Relaxed structures: I4/mmm Mn2Au(001) on Fm-3m Cu(100)

5 cells of Mn2Au(001) on 8 of Cu(100), with [120] along [001]; the film is strained by −3.4% and −3.4% in the plane and +3.8% along its normal. The learned potential PET-MAD placed the film on the substrate, for up to three pairs of terminations. DFT then relaxed up to 6 Å on each side of the interface, with the rest of the substrate held and the rest of the film rigid, and the same atoms of each slab alone.

The interface (15 Au, 56 Cu and 30 Mn atoms), relaxed in r2SCAN+rVV10:
101
Lattice="5.0479 5.0479 0 -5.0479 5.0479 0 0 0 38.4" pbc="T T F"
Cu 0 2.523 7.102
Cu -2.524 5.047 7.102
Cu 0 5.047 7.102
Cu 2.524 5.047 7.102
Cu -2.524 7.571 7.102
Cu 0 7.571 7.102
Cu 2.524 7.571 7.102
Cu 0 10.095 7.102
Cu 1.261 1.261 8.82
Cu -1.263 3.784 8.82
Cu 1.261 3.784 8.82
Cu 3.785 3.785 8.82
Cu -1.263 6.308 8.82
Cu 1.261 6.308 8.82
Cu 3.785 6.308 8.82
Cu 1.261 8.832 8.82
Cu 0.001 0.001 10.598
Cu -2.523 2.525 10.598
Cu 0.001 2.525 10.598
Cu 2.525 2.525 10.598
Cu -2.523 5.049 10.598
Cu 0.001 5.049 10.598
Cu 2.525 5.049 10.598
Cu 0.001 7.573 10.598
Cu -1.262 1.262 12.352
Cu 1.262 1.262 12.352
Cu -3.786 3.786 12.352
Cu -1.262 3.786 12.352
Cu 1.262 3.786 12.352
Cu 3.786 3.786 12.352
Cu -1.262 6.31 12.352
Cu 1.262 6.31 12.352
Cu 0.027 2.524 14.038
Cu -0.046 5.032 14.073
Cu 2.51 5.017 14.077
Cu -2.47 7.605 14.069
Cu -0.02 7.555 14.1
Cu -2.575 2.59 14.169
Cu -5.018 5.026 14.164
Cu -2.536 5.077 14.341
Cu 3.753 6.317 15.703
Cu 1.192 6.046 15.826
Cu 1.392 1.774 15.909
Cu -0.931 3.698 15.914
Cu -1.152 6.507 16.025
Cu 0.962 8.674 15.963
Cu 3.51 3.856 16.083
Cu 1.208 3.953 17.041
Cu -2.431 4.916 17.207
Cu 0.115 0.484 17.324
Cu 2.382 7.314 17.327
Cu 0.121 5.959 18.186
Cu -0.645 2.875 18.3
Cu 3.036 4.998 18.288
Cu -3.014 7.018 18.288
Cu 0.956 8.762 18.508
Mn 1.13 3.966 19.64
Mn -1.938 4.9 19.609
Mn -1.033 7.917 19.584
Mn 0.076 0.84 19.711
Mn 2.142 6.917 19.716
Mn -0.906 2.903 21.023
Mn 3.12 4.898 21.032
Mn 0.071 5.938 20.991
Mn -2.966 6.931 21.016
Mn 1.073 8.926 21.068
Au 0.075 0.874 22.534
Au 1.091 3.914 22.515
Au -1.938 4.917 22.507
Au 2.108 6.916 22.528
Au -0.946 7.925 22.52
Mn -0.931 2.897 24.004
Mn 3.111 4.903 24.012
Mn 0.079 5.92 24.003
Mn -2.957 6.93 24.005
Mn 1.089 8.944 24.001
Mn 0.078 0.871 25.37
Mn 1.088 3.9 25.37
Mn -1.941 4.909 25.37
Mn 2.097 6.928 25.37
Mn -0.931 7.938 25.37
Au -0.931 2.89 26.85
Au 3.107 4.909 26.85
Au 0.078 5.919 26.85
Au -2.95 6.928 26.85
Au 1.088 8.947 26.85
Mn 0.078 0.871 28.33
Mn 1.088 3.9 28.33
Mn -1.941 4.909 28.33
Mn 2.097 6.928 28.33
Mn -0.931 7.938 28.33
Mn -0.931 2.89 29.757
Mn 3.107 4.909 29.757
Mn 0.078 5.919 29.757
Mn -2.95 6.928 29.757
Mn 1.088 8.947 29.757
Au 0.078 0.871 31.237
Au 1.088 3.9 31.237
Au -1.941 4.909 31.237
Au 2.097 6.928 31.237
Au -0.931 7.938 31.237

The strained slab of I4/mmm Mn2Au(001) alone (15 Au and 30 Mn atoms), relaxed in r2SCAN+rVV10:
45
Lattice="5.0479 5.0479 0 -5.0479 5.0479 0 0 0 25.6" pbc="T T F"
Mn 0.078 0.871 7.013
Mn 1.088 3.9 7.013
Mn -1.941 4.909 7.013
Mn 2.097 6.928 7.013
Mn -0.932 7.938 7.013
Mn -0.932 2.89 8.383
Mn 3.107 4.909 8.383
Mn 0.078 5.919 8.383
Mn -2.951 6.929 8.383
Mn 1.088 8.948 8.383
Au 0.078 0.871 9.901
Au 1.088 3.9 9.901
Au -1.941 4.91 9.901
Au 2.097 6.929 9.901
Au -0.932 7.938 9.901
Mn -0.932 2.89 11.386
Mn 3.107 4.909 11.386
Mn 0.078 5.919 11.386
Mn -2.951 6.929 11.386
Mn 1.088 8.948 11.386
Mn 0.078 0.871 12.773
Mn 1.088 3.9 12.773
Mn -1.941 4.91 12.773
Mn 2.097 6.929 12.773
Mn -0.932 7.938 12.773
Au -0.932 2.89 14.253
Au 3.107 4.909 14.253
Au 0.078 5.919 14.253
Au -2.951 6.929 14.253
Au 1.088 8.948 14.253
Mn 0.078 0.871 15.733
Mn 1.088 3.9 15.733
Mn -1.941 4.91 15.733
Mn 2.097 6.929 15.733
Mn -0.932 7.938 15.733
Mn -0.932 2.89 17.16
Mn 3.107 4.909 17.16
Mn 0.078 5.919 17.16
Mn -2.951 6.929 17.16
Mn 1.088 8.948 17.16
Au 0.078 0.871 18.64
Au 1.088 3.9 18.64
Au -1.941 4.91 18.64
Au 2.097 6.929 18.64
Au -0.932 7.938 18.64

The interface (15 Au, 56 Cu and 30 Mn atoms), relaxed in r2SCAN+rVV10:
101
Lattice="5.0479 5.0479 0 -5.0479 5.0479 0 0 0 38.4" pbc="T T F"
Cu 0 2.523 7.032
Cu -2.524 5.047 7.032
Cu 0 5.047 7.032
Cu 2.524 5.047 7.032
Cu -2.524 7.571 7.032
Cu 0 7.571 7.032
Cu 2.524 7.571 7.032
Cu 0 10.095 7.032
Cu 1.261 1.261 8.75
Cu -1.263 3.784 8.75
Cu 1.261 3.784 8.75
Cu 3.785 3.785 8.75
Cu -1.263 6.308 8.75
Cu 1.261 6.308 8.75
Cu 3.785 6.308 8.75
Cu 1.261 8.832 8.75
Cu 0.001 0.001 10.528
Cu -2.523 2.525 10.528
Cu 0.001 2.525 10.528
Cu 2.525 2.525 10.528
Cu -2.523 5.049 10.528
Cu 0.001 5.049 10.528
Cu 2.525 5.049 10.528
Cu 0.001 7.573 10.528
Cu -1.262 1.262 12.281
Cu 1.262 1.262 12.281
Cu -3.786 3.786 12.281
Cu -1.262 3.786 12.281
Cu 1.262 3.786 12.281
Cu 3.786 3.786 12.281
Cu -1.262 6.31 12.281
Cu 1.262 6.31 12.281
Cu -2.53 2.537 14.036
Cu 0.004 2.509 14.035
Cu -0.016 5.041 14.046
Cu 2.539 5.056 14.047
Cu -2.512 7.555 14.035
Cu -0.009 7.588 14.034
Cu -2.537 5.038 14.053
Cu -5.031 5.055 14.052
Cu 1.276 3.734 15.734
Cu 1.243 6.365 15.746
Cu -1.217 1.286 15.817
Cu -1.311 3.76 15.82
Cu -1.299 6.303 15.822
Cu -1.215 8.84 15.816
Cu -3.804 3.816 15.899
Cu -3.761 6.271 15.888
Cu 0.041 4.978 17.391
Cu 2.473 5.107 17.382
Cu 0.068 2.529 17.581
Cu 2.57 2.639 17.582
Cu -0.039 7.463 17.614
Cu 2.475 7.554 17.607
Cu -2.455 5.025 17.768
Cu 4.972 5.076 17.756
Au 2.875 4.546 19.72
Au -0.24 5.635 19.725
Au -3.312 6.594 19.688
Au 0.896 8.633 19.671
Au -1.209 2.574 19.757
Mn -0.203 0.526 21.176
Mn 0.814 3.598 21.169
Mn -2.216 4.609 21.178
Mn 1.821 6.586 21.164
Mn -1.207 7.616 21.16
Mn -1.207 2.568 22.585
Mn 2.83 4.586 22.581
Mn -0.197 5.598 22.582
Mn -3.229 6.613 22.569
Mn 0.815 8.62 22.566
Au -0.193 0.545 24.057
Au 0.812 3.577 24.058
Au -2.221 4.59 24.057
Au 1.822 6.608 24.057
Au -1.206 7.617 24.055
Mn -1.207 2.568 25.524
Mn 2.831 4.587 25.524
Mn -0.198 5.597 25.524
Mn -3.226 6.606 25.524
Mn 0.812 8.626 25.524
Mn -0.198 0.549 26.951
Mn 0.812 3.578 26.951
Mn -2.217 4.587 26.951
Mn 1.822 6.607 26.951
Mn -1.207 7.616 26.951
Au -1.207 2.568 28.43
Au 2.831 4.587 28.43
Au -0.198 5.597 28.43
Au -3.226 6.606 28.43
Au 0.812 8.626 28.43
Mn -0.198 0.549 29.91
Mn 0.812 3.578 29.91
Mn -2.217 4.587 29.91
Mn 1.822 6.607 29.91
Mn -1.207 7.616 29.91
Mn -1.207 2.568 31.337
Mn 2.831 4.587 31.337
Mn -0.198 5.597 31.337
Mn -3.226 6.606 31.337
Mn 0.812 8.626 31.337

The strained slab of I4/mmm Mn2Au(001) alone (15 Au and 30 Mn atoms), relaxed in r2SCAN+rVV10:
45
Lattice="5.0479 5.0479 0 -5.0479 5.0479 0 0 0 25.6" pbc="T T F"
Au -1.208 2.568 6.986
Au 2.83 4.588 6.986
Au -0.199 5.597 6.986
Au -3.227 6.607 6.986
Au 0.811 8.626 6.986
Mn -0.199 0.549 8.429
Mn 0.811 3.578 8.429
Mn -2.218 4.587 8.429
Mn 1.821 6.606 8.429
Mn -1.208 7.616 8.429
Mn -1.208 2.568 9.867
Mn 2.83 4.588 9.867
Mn -0.199 5.597 9.867
Mn -3.227 6.607 9.867
Mn 0.811 8.626 9.867
Au -0.199 0.549 11.343
Au 0.811 3.578 11.343
Au -2.218 4.588 11.343
Au 1.82 6.607 11.343
Au -1.208 7.616 11.343
Mn -1.208 2.568 12.827
Mn 2.83 4.588 12.827
Mn -0.199 5.597 12.827
Mn -3.227 6.607 12.827
Mn 0.811 8.626 12.827
Mn -0.199 0.549 14.253
Mn 0.811 3.578 14.253
Mn -2.218 4.588 14.253
Mn 1.82 6.607 14.253
Mn -1.208 7.616 14.253
Au -1.208 2.568 15.733
Au 2.83 4.588 15.733
Au -0.199 5.597 15.733
Au -3.227 6.607 15.733
Au 0.811 8.626 15.733
Mn -0.199 0.549 17.213
Mn 0.811 3.578 17.213
Mn -2.218 4.588 17.213
Mn 1.82 6.607 17.213
Mn -1.208 7.616 17.213
Mn -1.208 2.568 18.64
Mn 2.83 4.588 18.64
Mn -0.199 5.597 18.64
Mn -3.227 6.607 18.64
Mn 0.811 8.626 18.64
